Relaxed structures from a DFT study of interstitial O in a stack of amorphous SiO2 between TaN(001) electrodes with 4.0 more O per nm²

They can include metastable forms and reference structures, such as a clean host or a free molecule. Learned potentials proposed many of the starting structures, and made any amorphous part.

A periodic cell (N65O105Si47Ta65), relaxed in r2SCAN:
282
Lattice="11.2093 0 0 0 11.2093 0 0.1542 0.5646 28.8184" pbc="T T T"
N 0.049 0.678 0.013
N 8.595 2.332 0.013
N 1.745 3.212 0.014
Ta 9.957 7.314 0
Ta 7.186 8.879 0.043
N 6.07 4.149 0.054
N 7.716 6.751 0.1
Ta 9.121 0.206 0.21
Ta 2.261 1.02 0.166
N 8.305 4.641 1.689
N 1.357 5.288 1.908
Ta 5.188 8.544 1.913
N 4.03 3.86 2.039
Ta 2.617 10.225 2.045
Ta 4.164 1.644 2.116
N 6.397 1.964 2.096
N 10.818 2.873 2.071
Ta 10.443 5.063 2.122
Ta 3.361 5.963 2.1
N 5.52 6.341 2.06
N 3.013 8.067 2.124
Ta 9.525 9.45 2.112
Ta 11.013 0.638 2.202
Ta 1.895 3.192 2.192
N 9.829 7.225 2.189
Ta 0.86 7.468 2.221
N 7.409 8.772 2.216
N 0.504 9.722 2.249
Ta 6.805 10.888 2.17
N 8.826 0.377 2.312
N 1.958 1.061 2.334
Ta 8.533 2.562 2.254
Ta 6.214 4.202 2.266
Ta 7.674 6.591 2.287
N 4.694 10.699 2.274
N 9.609 4.951 3.943
N 5.13 8.355 4.132
Ta 10.565 3.014 4.152
Ta 3.691 3.644 4.224
Ta 1.429 5.505 4.151
Ta 5.688 6.271 4.222
N 4.335 1.481 4.297
Ta 6.456 2.175 4.278
N 3.526 5.874 4.324
Ta 9.966 7.027 4.3
N 2.506 10.204 4.322
N 6.828 11.174 4.337
N 11.155 0.901 4.403
N 0.875 7.819 4.388
Ta 7.177 8.941 4.433
N 9.396 9.102 4.358
Ta 9.061 0.135 4.519
N 8.585 2.334 4.496
N 1.469 3.353 4.484
N 5.769 4.168 4.506
Ta 0.263 9.899 4.513
Ta 4.704 10.477 4.496
Ta 2.124 1.23 4.582
Ta 3.06 8.051 4.582
Ta 7.91 4.52 4.749
N 7.773 6.773 4.686
O 11.143 5.801 5.429
Ta 4.064 1.54 6.476
N 6.236 1.895 6.457
N 3.789 3.757 6.532
Ta 5.082 8.499 6.458
Ta 6.925 10.999 6.548
N 9.072 0.462 6.613
Ta 11.22 0.675 6.579
Ta 3.237 5.949 6.573
Ta 0.802 7.385 6.561
Ta 9.323 9.452 6.577
Ta 2.392 10.397 6.566
N 4.66 10.664 6.647
Ta 8.373 2.514 6.749
Ta 1.691 3.521 6.684
N 5.497 6.334 6.686
N 2.857 8.199 6.719
N 7.226 8.845 6.656
N 0.323 9.633 6.726
N 1.965 1.372 6.816
N 10.704 2.955 6.763
Ta 5.864 4.143 6.806
N 8.172 4.69 6.865
N 9.826 7.255 6.88
Ta 7.704 6.801 6.98
Ta 10.386 5.066 7.214
N 1.273 5.464 7.379
N 4.229 1.634 8.641
Ta 6.434 2.214 8.62
N 5.072 8.539 8.645
N 6.721 11.106 8.699
Ta 8.793 0.294 8.783
N 11.107 0.741 8.769
N 3.43 5.932 8.818
N 0.784 7.632 8.797
N 9.354 9.407 8.758
N 2.482 10.243 8.756
Ta 4.641 10.693 8.808
N 1.715 3.323 8.938
Ta 3.944 3.847 8.853
Ta 2.874 8.013 8.853
Ta 7.226 8.822 8.906
Ta 0.397 9.841 8.888
Ta 2.046 1.156 8.991
N 8.592 2.496 8.972
N 6.095 4.31 9.004
Ta 8.27 4.661 8.965
Ta 5.61 6.391 9.019
Ta 9.695 7.249 8.999
Ta 10.695 2.934 9.071
N 7.683 6.716 9.306
Ta 1.084 5.312 9.403
N 10.255 5.144 9.482
O 3.129 8.308 10.715
O 4.568 10.86 10.722
O 8.656 11.381 10.659
O 2.408 1.128 10.842
O 4.174 3.667 10.803
O 7.007 9.024 10.793
O 0.166 9.564 10.796
O 5.187 6.71 10.904
O 10.964 2.414 11.032
O 1.494 5.599 11.281
O 9.503 7.712 11.416
Si 3.631 0.517 11.727
O 6.725 3.176 11.709
O 9.119 3.884 11.784
Si 4.189 7.662 11.768
Si 5.104 3.148 12.001
Si 10.489 8.986 11.996
O 7.54 5.745 12.222
Si 8.521 11.237 12.242
Si 10.035 2.637 12.311
Si 6.604 9.202 12.337
O 4.552 1.67 12.396
Si 7.742 4.163 12.589
Si 8.481 7.002 12.604
O 5.06 8.784 12.577
O 9.585 10.107 12.695
O 7.053 10.724 12.744
O 8.98 1.461 12.775
Si 2.072 5.776 12.776
O 3.254 6.887 12.831
O 2.918 10.778 12.827
O 7.536 8.164 13.181
O 0.127 8.363 13.211
O 5.235 4.124 13.288
O 2.74 4.447 13.386
O 9.53 6.51 13.718
O 10.538 3.026 13.83
O 0.92 6.031 13.87
O 8.094 3.909 14.173
Si 10.982 7.087 14.158
Si 4.046 4.465 14.32
Si 2.49 10.784 14.357
O 1.027 11.473 14.787
Si 9.37 3.194 14.972
O 4.584 5.742 15.159
O 2.057 9.398 15.184
O 3.678 11.478 15.229
O 3.795 3.257 15.349
O 8.752 1.844 15.666
O 10.884 7.38 15.724
O 6.179 2.227 15.858
Si 1.002 10.379 16.041
O 10.04 3.986 16.241
Si 4.845 2.861 16.503
Si 7.461 1.577 16.595
O 10.808 9.789 16.573
Si 4.88 5.746 16.765
O 8.564 8.097 16.83
O 7.132 11.208 16.819
Si 10.187 8.279 16.862
Si 3.541 11.5 16.859
O 6.089 6.795 17.071
O 5.297 4.237 17.248
O 1.981 11.072 17.188
O 4.065 1.748 17.382
O 3.413 6.004 17.412
O 4.58 10.437 17.486
Si 10.817 3.66 17.64
O 1.038 4.48 17.67
O 10.984 2.016 17.78
Si 7.259 7.711 17.76
Si 6.126 10.573 17.949
O 7.589 2.264 18.085
O 10.721 7.792 18.283
O 6.607 9.085 18.27
Si 2.294 5.305 18.357
O 9.936 4.133 18.933
Si 0.501 1.267 19.043
O 1.982 1.868 19.011
O 7.81 6.941 19.061
O 1.714 6.569 19.17
O 6.206 11.572 19.224
O 3.112 4.244 19.283
O 0.517 10.877 19.35
Si 7.185 1.632 19.529
Si 0.327 7.279 19.573
Si 2.766 2.842 20.007
O 8.545 1.073 20.209
O 10.681 6.176 20.341
O 11.021 1.822 20.391
O 4.023 1.925 20.406
Si 9.832 4.824 20.401
O 0.592 8.531 20.528
O 6.414 2.649 20.566
Si 7.897 6.768 20.662
O 8.31 5.216 20.838
Si 0.483 10.105 20.798
O 7.726 10.036 21.114
O 1.817 3.232 21.274
O 6.624 7.524 21.435
Si 8.819 11.209 21.385
Si 5.186 2.053 21.505
O 8.953 7.764 21.47
O 10.286 10.541 21.481
Si 0.298 2.763 21.583
O 10.442 3.962 21.619
O 1.746 10.392 21.8
Si 7.688 8.681 21.985
O 5.965 0.839 22.262
O 8.526 0.705 22.825
O 4.284 2.633 22.764
O 0.267 1.891 22.923
Si 2.288 10.241 23.331
Si 7.076 1.028 23.446
O 7.648 9.216 23.5
O 3.498 11.335 23.527
O 2.847 8.79 23.832
Si 3.708 1.688 23.992
O 7.089 2.526 24.074
O 0.983 10.471 24.25
Si 0.716 2.202 24.431
O 0.686 3.807 24.589
O 2.284 1.958 24.681
O 6.629 11.284 24.651
O 3.977 6.626 24.932
O 8.541 7.498 24.908
Si 8.378 9.097 24.948
O 5.767 4.583 24.963
O 5.135 9.055 24.977
O 9.677 10.053 25.026
O 10.47 5.768 25.144
Si 3.737 8.237 25.082
O 4.748 2.052 25.171
Si 6.062 3.008 25.244
O 10.999 1.233 25.364
Si 11.089 10.799 25.364
Si 5.96 10.245 25.674
Si 0.271 4.724 25.827
Si 4.858 5.6 25.845
Si 9.358 6.597 25.933
O 7.369 9.505 26.239
O 3.11 8.519 26.573
O 6.671 2.755 26.738
O 8.444 5.508 26.708
O 1.335 5.614 26.694
O 4.043 4.572 26.819
O 5.743 6.58 26.799
O 0.379 10.34 26.817
O 5.112 11.026 26.763
O 10.859 3.637 26.869
O 10.026 7.685 26.92
Ta 8.345 4.933 28.517
Ta 3.213 8.686 28.492
N 5.306 8.916 28.47
Ta 6.523 2.564 28.639
Ta 1.405 5.979 28.578
N 2.678 10.701 28.61
N 4.488 2.053 28.684
Ta 3.993 4.229 28.725
Ta 5.805 6.893 28.687
N 9.481 9.908 28.713
Ta 0.469 10.248 28.733
Ta 4.913 11.04 28.721
Ta 10.912 3.401 28.767
N 10.494 5.623 28.801
N 3.543 6.469 28.801
N 1.079 8.122 28.785
N 7.053 11.666 28.803

A periodic cell (N65O105Si47Ta65), relaxed in r2SCAN:
282
Lattice="11.2093 0 0 0 11.2093 0 0.1542 0.5646 28.8184" pbc="T T T"
N 0.14 0.73 0.018
N 8.653 2.38 0.008
Ta 10.81 2.865 0.015
N 3.389 5.913 0.011
N 0.969 7.564 0.037
N 1.802 3.244 0.054
N 10.41 5.07 0.113
Ta 9.206 0.26 0.211
Ta 2.335 1.056 0.202
Ta 5.232 8.549 1.787
N 8.314 4.804 1.859
N 5.522 6.3 1.898
N 4.091 3.872 2.039
N 1.303 5.303 2.02
Ta 7.657 6.893 1.993
N 3.114 8.077 2.039
Ta 2.718 10.256 2.039
N 6.49 1.972 2.146
N 9.987 7.233 2.136
Ta 9.679 9.483 2.132
Ta 6.917 10.986 2.089
Ta 11.137 0.583 2.208
Ta 4.266 1.648 2.169
Ta 8.642 2.587 2.239
N 10.919 2.83 2.152
Ta 1.986 3.23 2.22
Ta 6.257 4.17 2.181
Ta 3.335 5.943 2.178
N 7.484 8.981 2.152
N 4.823 10.706 2.246
N 8.953 0.406 2.346
Ta 10.408 5.021 2.263
Ta 1.007 7.498 2.29
N 0.663 9.701 2.265
N 2.069 1.094 2.373
N 5.196 8.473 3.849
Ta 5.779 6.389 4.029
N 8.057 6.727 4.032
Ta 8.205 4.653 4.129
Ta 10.706 2.993 4.239
N 4.458 1.413 4.349
Ta 3.941 3.669 4.26
Ta 1.285 5.54 4.272
Ta 7.327 8.844 4.341
N 9.515 9.229 4.325
N 6.95 11.11 4.348
N 0.08 0.892 4.383
Ta 6.478 2.22 4.387
N 3.557 5.878 4.383
Ta 10.151 7.119 4.354
N 1.139 7.796 4.449
N 2.674 10.198 4.37
N 8.635 2.397 4.532
N 1.685 3.368 4.468
N 6.032 4.329 4.511
Ta 0.423 9.876 4.516
Ta 9.161 0.181 4.575
Ta 2.3 1.24 4.592
N 10.339 5.031 4.621
Ta 4.849 10.401 4.583
Ta 3.294 8.026 4.716
O 6.525 7.455 5.613
N 8.129 4.732 6.157
Ta 4.186 1.672 6.535
N 6.429 1.979 6.512
Ta 9.229 9.367 6.547
Ta 11.091 0.575 6.57
N 4.044 3.868 6.568
N 1.254 5.442 6.621
N 9.848 7.245 6.599
Ta 0.849 7.493 6.593
Ta 2.595 10.398 6.622
Ta 6.943 10.853 6.564
N 8.941 0.508 6.658
N 1.933 1.263 6.73
N 10.775 2.884 6.727
Ta 1.856 3.414 6.713
Ta 3.459 6.02 6.667
N 4.777 10.72 6.694
Ta 8.565 2.72 6.798
N 2.932 8.215 6.806
Ta 5.216 8.45 6.811
N 0.397 9.678 6.753
Ta 6.15 4.323 6.931
Ta 10.13 5.042 6.901
Ta 7.717 6.628 7.128
N 5.492 6.347 7.422
N 7.247 8.843 7.397
Ta 9.061 0.328 8.723
N 4.361 1.71 8.714
Ta 6.543 2.255 8.666
N 9.526 9.312 8.736
N 6.78 11.192 8.699
N 11.215 0.697 8.799
Ta 9.86 7.06 8.818
N 0.814 7.487 8.798
N 2.47 10.277 8.834
Ta 2.225 1.269 8.886
N 1.671 3.43 8.943
Ta 3.792 3.8 8.87
N 3.284 5.95 8.885
Ta 2.928 8.086 8.936
N 4.985 8.656 8.858
Ta 0.372 9.847 8.926
Ta 4.577 10.726 8.862
N 8.668 2.397 9.049
Ta 10.782 2.913 8.968
Ta 8.255 4.557 9.111
N 10.444 5.002 9.138
N 6.032 4.261 9.163
N 7.757 6.797 9.286
Ta 7.529 9.286 9.315
Ta 1.306 5.483 9.433
Ta 5.783 6.257 9.415
O 8.504 10.846 10.594
O 2.389 1.202 10.796
O 4.026 3.71 10.848
O 3 8.336 10.837
O 0.094 9.487 10.838
O 4.554 10.9 10.791
O 10.961 2.484 10.948
O 6.764 8.834 11.006
O 4.992 6.669 11.152
O 1.403 5.572 11.29
O 9.353 7.757 11.592
Si 3.556 0.568 11.72
O 6.628 3.207 11.698
O 9.029 3.937 11.673
Si 4.004 7.703 11.935
Si 5 3.175 12
Si 9.936 2.636 12.15
Si 10.421 8.973 12.08
Si 8.444 11.122 12.189
O 7.454 5.776 12.275
O 8.835 1.448 12.386
O 4.471 1.706 12.434
Si 6.432 9.174 12.538
Si 7.665 4.18 12.556
Si 8.346 7.047 12.749
Si 1.924 5.75 12.844
O 4.877 8.797 12.792
O 9.587 10.153 12.806
O 6.99 10.692 12.809
O 2.795 10.845 12.808
O 2.997 6.946 12.955
O 5.159 4.151 13.286
O 11.265 8.308 13.285
O 2.654 4.451 13.419
O 7.368 8.151 13.394
O 10.417 2.897 13.697
O 0.682 5.891 13.842
O 9.365 6.535 13.884
O 8.056 3.861 14.113
Si 10.862 7.045 14.229
Si 3.982 4.465 14.33
Si 2.408 10.82 14.344
O 0.953 0.296 14.813
Si 9.317 3.106 14.894
O 4.532 5.744 15.154
O 1.985 9.419 15.152
O 3.615 11.482 15.216
O 3.74 3.252 15.354
O 8.679 1.752 15.554
O 6.129 2.206 15.825
O 10.885 7.334 15.8
Si 0.94 10.381 16.037
O 10.024 3.862 16.166
Si 7.409 1.515 16.527
Si 4.804 2.839 16.49
O 10.751 9.777 16.566
Si 4.841 5.723 16.757
O 8.524 8.07 16.824
O 7.054 11.153 16.751
Si 3.489 11.482 16.846
Si 10.144 8.27 16.889
O 6.046 6.773 17.056
O 5.271 4.213 17.231
O 1.933 11.054 17.186
O 4.032 1.724 17.371
O 3.368 5.962 17.392
O 4.521 10.405 17.464
Si 10.782 3.587 17.595
O 0.994 4.427 17.62
Si 7.215 7.684 17.75
O 10.953 1.95 17.779
Si 6.071 10.537 17.91
O 7.6 2.191 18.014
Si 2.234 5.269 18.32
O 10.637 7.836 18.339
O 6.559 9.057 18.252
O 9.895 4.089 18.876
Si 0.48 1.21 19.045
O 1.954 1.83 19.008
O 1.652 6.555 19.091
O 7.746 6.91 19.053
O 6.18 11.543 19.175
O 3.04 4.226 19.273
O 0.506 10.819 19.343
Si 7.187 1.583 19.469
Si 0.288 7.258 19.572
Si 2.735 2.815 19.997
O 8.536 0.998 20.15
O 10.67 6.115 20.307
O 11.007 1.752 20.403
O 4.025 1.928 20.358
Si 9.804 4.775 20.352
O 6.427 2.625 20.488
Si 7.879 6.732 20.65
O 0.605 8.476 20.555
O 8.288 5.177 20.8
Si 0.479 10.057 20.797
O 7.707 9.992 21.131
O 1.797 3.175 21.28
Si 5.201 2.047 21.444
O 8.964 7.725 21.421
Si 8.813 11.164 21.355
O 6.638 7.478 21.48
O 10.271 10.481 21.464
Si 0.27 2.722 21.581
O 10.408 3.914 21.57
O 1.741 10.376 21.787
Si 7.72 8.634 21.999
O 5.988 0.838 22.198
O 4.309 2.62 22.713
O 8.541 0.694 22.779
O 0.213 1.91 22.954
Si 2.311 10.226 23.31
Si 7.088 1.014 23.392
O 7.75 9.152 23.518
O 3.539 11.307 23.469
O 2.873 8.775 23.8
Si 3.737 1.663 23.934
O 7.11 2.503 24.038
O 1.018 10.466 24.245
Si 0.74 2.192 24.444
O 2.309 1.91 24.611
O 6.63 11.236 24.562
O 0.772 3.79 24.652
O 5.749 4.553 24.903
O 3.97 6.603 24.891
O 8.549 7.478 25.045
O 5.154 9.029 24.983
Si 8.431 9.079 24.99
O 4.768 2.031 25.119
O 10.51 5.726 25.128
Si 3.748 8.214 25.057
O 9.736 10.025 25.081
Si 6.076 2.99 25.199
O 11.046 1.219 25.394
Si 11.153 10.784 25.392
Si 5.97 10.249 25.638
Si 4.867 5.584 25.797
Si 0.318 4.719 25.866
Si 9.436 6.548 25.983
O 7.394 9.552 26.241
O 3.099 8.492 26.539
O 6.691 2.756 26.694
O 1.347 5.648 26.748
O 5.778 6.552 26.711
O 5.136 11.082 26.699
O 4.056 4.576 26.808
O 8.576 5.428 26.777
O 0.485 10.336 26.83
O 10.921 3.656 26.932
O 10.223 7.61 26.914
N 5.341 8.927 28.331
Ta 3.27 8.686 28.452
Ta 6.609 2.624 28.59
Ta 8.468 5.024 28.636
Ta 1.468 5.973 28.628
Ta 5.897 6.91 28.602
N 2.77 10.716 28.62
N 4.579 2.108 28.726
Ta 4.052 4.271 28.71
N 7.959 7.365 28.654
Ta 7.391 9.501 28.728
N 9.562 9.968 28.709
Ta 4.979 11.08 28.663
N 7.127 11.733 28.749
N 6.298 4.731 28.809
Ta 10.178 7.951 28.791
Ta 0.57 10.291 28.756

A periodic cell (N65O105Si47Ta65), relaxed in r2SCAN:
282
Lattice="11.2093 0 0 0 11.2093 0 0.1542 0.5646 28.8184" pbc="T T T"
N 0.089 0.733 0.025
Ta 10.773 2.862 0.024
N 1.769 3.242 0.015
N 6.115 4.175 0.04
N 7.787 6.776 0.021
Ta 10.019 7.374 0.018
N 0.969 7.574 0.018
N 8.638 2.393 0.058
Ta 9.146 0.218 0.192
Ta 2.299 1.09 0.193
N 10.395 5.09 0.177
Ta 5.249 8.54 1.796
N 4.019 3.872 1.98
N 8.322 4.766 2.041
N 1.359 5.288 2.006
N 5.556 6.291 1.961
Ta 6.917 10.966 2.024
Ta 4.253 1.608 2.147
N 6.466 1.94 2.115
N 10.876 2.866 2.139
Ta 3.312 6.046 2.108
N 3.079 8.127 2.143
Ta 9.636 9.473 2.104
Ta 2.671 10.268 2.074
Ta 11.102 0.6 2.205
Ta 1.946 3.18 2.187
Ta 6.195 4.14 2.235
Ta 7.657 6.849 2.157
N 9.922 7.246 2.238
N 7.459 8.935 2.186
N 4.796 10.675 2.196
N 8.936 0.393 2.332
Ta 8.63 2.56 2.287
Ta 10.453 5.099 2.332
Ta 0.949 7.501 2.255
N 0.609 9.712 2.299
N 2.022 1.068 2.361
N 5.262 8.505 3.849
N 3.398 5.722 4.136
Ta 5.661 6.317 4.068
Ta 10.68 2.988 4.232
Ta 3.88 3.588 4.198
Ta 8.114 4.543 4.236
N 4.462 1.358 4.308
Ta 6.471 2.171 4.345
Ta 1.212 5.522 4.253
N 9.466 9.232 4.291
N 6.927 11.1 4.294
N 0.055 0.887 4.392
N 1.643 3.365 4.447
N 7.866 6.708 4.409
N 1.098 7.773 4.421
Ta 7.278 8.855 4.437
N 2.633 10.2 4.401
Ta 10.083 7.161 4.488
Ta 0.363 9.87 4.532
Ta 9.109 0.153 4.557
Ta 2.296 1.242 4.578
N 8.611 2.392 4.581
N 5.957 4.262 4.591
Ta 3.25 8.08 4.565
Ta 4.842 10.43 4.593
N 10.216 5.024 4.678
O 4.6 7.043 5.621
N 3.93 3.837 6.428
Ta 4.227 1.723 6.473
N 6.418 1.94 6.495
Ta 7.597 6.936 6.534
Ta 9.199 9.349 6.547
Ta 6.86 10.906 6.528
Ta 0.047 0.602 6.568
N 8.072 4.76 6.594
Ta 0.725 7.548 6.58
Ta 2.384 10.354 6.643
N 9.022 0.438 6.657
N 2.064 1.344 6.729
N 10.805 2.881 6.743
Ta 1.83 3.477 6.705
N 1.305 5.517 6.654
N 9.729 7.25 6.713
N 4.625 10.726 6.706
Ta 8.568 2.595 6.834
N 2.846 8.175 6.77
Ta 5.244 8.539 6.804
N 0.236 9.634 6.772
Ta 5.943 4.373 6.875
Ta 10.285 5.067 6.874
Ta 3.44 5.897 6.876
N 7.261 8.856 7.374
N 5.709 6.457 7.471
Ta 6.575 2.23 8.648
Ta 9.04 0.411 8.732
N 4.331 1.753 8.669
N 9.447 9.34 8.733
N 6.728 11.264 8.71
N 11.201 0.709 8.807
Ta 3.829 3.834 8.806
Ta 8.398 4.543 8.81
Ta 9.943 7.015 8.788
N 0.811 7.57 8.823
N 4.979 8.746 8.831
Ta 2.196 1.214 8.891
N 1.694 3.409 8.885
N 3.334 6.033 8.949
Ta 0.317 9.838 8.925
N 2.429 10.26 8.861
Ta 4.529 10.807 8.858
Ta 10.783 2.887 9.023
Ta 2.92 8.149 8.964
N 8.678 2.449 9.137
N 6.213 4.278 9.103
N 7.883 6.66 9.129
N 10.429 4.963 9.229
Ta 1.27 5.506 9.294
Ta 7.425 9.44 9.277
Ta 5.972 6.227 9.424
O 8.485 10.911 10.587
O 2.41 1.239 10.79
O 4.139 3.764 10.795
O 3.054 8.358 10.844
O 0.084 9.496 10.841
O 4.562 10.941 10.785
O 11.002 2.458 10.976
O 6.853 8.783 10.976
O 5.086 6.687 11.098
O 1.425 5.548 11.182
O 9.395 7.717 11.587
Si 3.574 0.611 11.726
O 6.681 3.198 11.708
O 9.106 3.923 11.726
Si 4.068 7.668 11.902
Si 5.048 3.209 11.977
Si 10.429 8.952 12.079
Si 9.987 2.623 12.197
Si 8.457 11.128 12.192
O 7.494 5.757 12.256
O 8.883 1.435 12.434
O 4.487 1.751 12.428
Si 6.485 9.139 12.512
Si 7.724 4.165 12.555
Si 1.948 5.7 12.729
Si 8.392 7.016 12.743
O 4.928 8.77 12.757
O 9.576 10.126 12.788
O 6.999 10.67 12.782
O 2.814 10.87 12.798
O 3.057 6.87 12.876
O 5.181 4.185 13.267
O 2.66 4.403 13.35
O 11.278 8.316 13.296
O 7.412 8.127 13.38
O 10.468 2.881 13.744
O 0.715 5.881 13.741
O 9.401 6.512 13.888
O 8.09 3.864 14.126
Si 10.908 7.015 14.203
Si 3.973 4.459 14.288
Si 2.429 10.809 14.334
O 0.965 11.464 14.814
Si 9.347 3.115 14.916
O 4.482 5.744 15.135
O 2.036 9.395 15.134
O 3.633 11.478 15.204
O 3.75 3.236 15.308
O 8.706 1.763 15.576
O 6.141 2.192 15.803
O 10.948 7.271 15.784
Si 0.979 10.332 16.032
O 10.042 3.884 16.187
Si 7.422 1.522 16.524
Si 4.809 2.83 16.451
O 10.802 9.704 16.568
Si 4.84 5.72 16.726
O 7.087 11.156 16.743
O 8.567 8.007 16.805
Si 3.513 11.47 16.834
Si 10.191 8.195 16.875
O 6.061 6.762 17.01
O 5.274 4.208 17.186
O 1.964 11.019 17.179
O 4.04 1.722 17.348
O 3.391 5.969 17.408
O 4.553 10.399 17.445
Si 10.8 3.603 17.613
O 1.018 4.432 17.64
Si 7.236 7.657 17.715
O 10.958 1.963 17.788
Si 6.102 10.527 17.892
O 7.589 2.203 18.012
O 6.601 9.045 18.209
Si 2.267 5.264 18.337
O 10.661 7.747 18.33
O 9.919 4.104 18.898
Si 0.484 1.212 19.044
O 1.962 1.822 19.001
O 7.729 6.886 19.038
O 1.693 6.541 19.131
O 6.199 11.525 19.166
O 3.079 4.207 19.269
O 0.505 10.82 19.332
Si 7.185 1.582 19.462
Si 0.317 7.234 19.59
Si 2.746 2.802 19.992
O 8.539 1.011 20.145
O 11.02 1.743 20.411
O 4.019 1.897 20.372
Si 9.825 4.778 20.381
O 10.722 6.1 20.366
O 6.417 2.62 20.481
O 0.609 8.484 20.54
Si 7.884 6.741 20.634
O 8.309 5.193 20.813
Si 0.479 10.062 20.788
O 7.701 10.013 21.142
O 1.8 3.184 21.265
Si 5.199 2.049 21.448
O 8.976 7.75 21.375
Si 8.818 11.178 21.351
O 6.653 7.484 21.482
O 10.271 10.483 21.456
Si 0.282 2.715 21.587
O 10.402 3.891 21.594
O 1.736 10.384 21.784
Si 7.737 8.644 21.99
O 5.991 0.854 22.218
O 4.309 2.644 22.71
O 8.556 0.718 22.773
O 0.255 1.899 22.959
Si 2.309 10.247 23.306
Si 7.108 1.039 23.395
O 7.787 9.142 23.516
O 3.523 11.345 23.471
O 2.892 8.801 23.789
Si 3.737 1.697 23.94
O 7.13 2.53 24.038
O 1.023 10.469 24.253
Si 0.743 2.197 24.458
O 2.32 1.958 24.642
O 6.668 11.258 24.57
O 0.722 3.795 24.669
O 5.78 4.59 24.905
O 4 6.636 24.901
Si 3.772 8.247 25.045
O 5.179 9.055 24.961
Si 8.43 9.071 25.004
O 4.788 2.062 25.112
O 8.482 7.465 25.098
O 9.746 10.003 25.095
Si 6.095 3.023 25.193
O 10.423 5.713 25.165
O 11.05 1.215 25.4
Si 11.158 10.779 25.404
Si 5.984 10.274 25.632
Si 4.891 5.611 25.805
Si 0.261 4.724 25.88
Si 9.365 6.535 26.041
O 7.394 9.569 26.251
O 3.121 8.543 26.525
O 6.704 2.793 26.692
O 1.296 5.654 26.749
O 5.794 6.568 26.747
O 5.115 11.099 26.674
O 4.064 4.591 26.788
O 0.487 10.338 26.842
O 10.853 3.672 26.95
O 8.524 5.436 26.885
O 10.153 7.606 26.959
N 5.355 8.964 28.315
Ta 3.289 8.692 28.433
Ta 6.638 2.631 28.582
Ta 1.435 5.991 28.633
Ta 5.807 6.926 28.641
Ta 4.972 11.09 28.633
N 4.576 2.11 28.718
Ta 4.028 4.229 28.683
Ta 7.381 9.479 28.737
N 9.532 9.933 28.684
N 2.761 10.729 28.679
N 7.111 11.722 28.663
Ta 8.408 5.076 28.754
N 3.555 6.494 28.767
Ta 0.527 10.274 28.776
